Relaxed surfaces of Ni5O6 (C2/m)

Miller indices refer to the conventional cell with roughly a = 5.1 Å, b = 8.6 Å, c = 5.1 Å, beta = 110.8°. A slab's termination, or an adsorbate's site, needn't be the most stable one. Unless it was free, the lattice is the bulk crystal's, which may come from another functional.

A (10-1) slab (25 Ni and 30 O atoms, net moment 10 μB), relaxed in r2SCAN+U:
55
Lattice="5.7958 0 0 0 8.6527 0 0 0 22.5976" pbc="T T F"
O 2.966 8.648 6.931
Ni 4.351 4.323 7.044
Ni 1.463 1.498 7.145
O 5.629 2.695 7.075
O 5.628 5.965 7.078
Ni 1.465 7.168 7.143
O 5.692 8.649 7.134
Ni 4.312 1.375 7.171
O 3.036 2.717 7.151
O 3.039 5.945 7.155
Ni 4.316 7.278 7.172
O 4.442 4.323 9.066
O 1.311 1.605 9.161
O 4.47 1.587 9.25
Ni 2.894 2.879 9.19
Ni 5.783 2.934 9.166
Ni 5.783 5.72 9.169
Ni 2.895 5.788 9.19
O 1.313 7.06 9.161
O 4.468 7.075 9.25
Ni 0.01 8.649 9.197
O 1.329 4.325 9.284
O 2.772 2.735 11.246
O 2.771 5.931 11.243
O 0.105 8.65 11.216
Ni 1.45 1.398 11.306
Ni 4.347 1.474 11.306
Ni 1.45 4.324 11.306
Ni 4.348 7.195 11.306
Ni 1.45 7.259 11.306
O 0.126 2.735 11.365
O 0.13 5.931 11.37
O 2.796 8.65 11.396
O 1.57 4.325 13.328
O 1.587 1.605 13.45
O 4.224 1.587 13.362
Ni 0.004 2.879 13.421
Ni 2.911 2.935 13.446
Ni 2.912 5.721 13.443
Ni 0.006 5.788 13.422
O 4.228 7.075 13.363
Ni 2.89 8.649 13.414
O 4.253 4.323 13.545
O 1.588 7.061 13.451
Ni 4.382 1.376 15.441
Ni 4.38 7.278 15.44
Ni 1.436 1.497 15.466
O 3.065 2.695 15.536
O 5.658 2.717 15.461
O 5.658 5.946 15.457
O 3.068 5.965 15.534
Ni 1.436 7.168 15.469
O 3.003 8.649 15.478
Ni 4.345 4.324 15.568
O 5.73 8.65 15.68

A (131) slab (30 Ni and 36 O atoms, net moment 8 μB), relaxed in r2SCAN+U:
66
Lattice="6.4799 0 0 2.7231 7.9828 0 0 0 24.6086" pbc="T T F"
O 4.451 0.775 6.944
Ni 5.188 2.682 7.204
O 3.231 3.096 7.228
Ni 1.456 4.091 7.206
O 8.344 6.096 7.215
Ni 6.499 6.672 7.182
Ni 2.649 1.328 7.279
O 0.714 1.954 7.34
O 5.999 4.574 7.345
O 4.709 7.543 7.316
Ni 9.089 7.946 7.265
O 1.389 4.028 9.186
Ni 5.925 4.657 9.244
Ni 8.491 5.989 9.219
O 6.437 6.48 9.248
Ni 4.664 7.315 9.215
O 2.868 7.911 9.25
O 2.434 1.427 9.291
Ni 7.156 2.046 9.263
O 5.385 2.823 9.294
Ni 3.263 3.349 9.252
O 3.907 5.308 9.437
O 4.674 7.342 11.104
O 7.065 1.922 11.212
Ni 5.274 2.644 11.242
O 5.733 4.754 11.225
Ni 2.629 1.323 11.291
O 3.49 3.214 11.256
Ni 3.928 5.327 11.302
Ni 6.563 6.658 11.315
Ni 2.732 7.976 11.286
O 2.134 6.061 11.378
O 4.522 0.62 11.488
O 5.281 2.692 13.12
O 3.901 5.235 13.231
O 2.74 1.386 13.34
Ni 0.687 1.999 13.334
Ni 3.311 3.313 13.318
Ni 5.932 4.641 13.291
Ni 2.096 5.955 13.309
O 6.31 0.104 13.361
Ni 4.518 0.667 13.359
O 6.771 6.539 13.38
O 7.825 3.953 13.511
O 2.089 5.992 15.186
O 4.477 0.455 15.303
O 0.788 1.921 15.32
Ni 2.626 1.298 15.359
O 3.133 3.386 15.383
Ni 7.819 3.97 15.398
O 6.049 4.829 15.357
Ni 3.987 5.311 15.41
Ni 6.592 6.636 15.357
O 4.603 7.291 15.431
Ni 2.742 7.975 15.351
O 6.529 0.216 17.336
Ni 7.124 1.992 17.325
O 1.29 3.759 17.295
O 6.483 6.726 17.258
Ni 4.566 0.65 17.4
O 2.581 1.39 17.362
Ni 3.391 3.345 17.379
Ni 5.981 4.624 17.424
O 4.14 5.199 17.416
Ni 4.565 7.231 17.417
O 5.324 2.569 17.653
